Relaxed surfaces of PCaRb4 (P-3m1)

Miller indices refer to the conventional cell with roughly a = 4.8 Å, c = 37.0 Å. A slab's termination, or an adsorbate's site, needn't be the most stable one. Unless it was free, the lattice is the bulk crystal's, which may come from another functional.

A (0001) slab (2 Ca, 2 P and 8 Rb atoms), relaxed in r2SCAN with the first 7 atoms held:
12
Lattice="4.9532 0 0 -2.4766 4.2896 0 0 0 48.7823" pbc="T T F"
Ca 2.477 1.43 12.695
P 0 2.86 13.443
Rb 0 0 15.287
Rb 0 2.86 19.696
Rb 2.477 1.43 23.921
Rb 0 2.86 28.136
Rb 2.477 1.43 32.392
Rb 0 0 7.987
P 2.477 1.43 9.785
Ca 0 2.86 10.549
Rb 0 2.86 36.612
Rb 2.477 1.43 40.819

A (0001) slab (2 Ca, 2 P and 8 Rb atoms), relaxed in r2SCAN:
12
Lattice="4.9532 0 0 -2.4766 4.2896 0 0 0 48.9348" pbc="T T F"
Rb 2.477 1.43 7.95
Rb 0 2.86 12.165
Rb 2.477 1.43 16.39
Rb 0 0 20.799
P 2.477 1.43 22.643
Ca 0 2.86 23.391
Ca 2.477 1.43 25.544
P 0 2.86 26.292
Rb 0 0 28.136
Rb 0 2.86 32.545
Rb 2.477 1.43 36.77
Rb 0 2.86 40.985
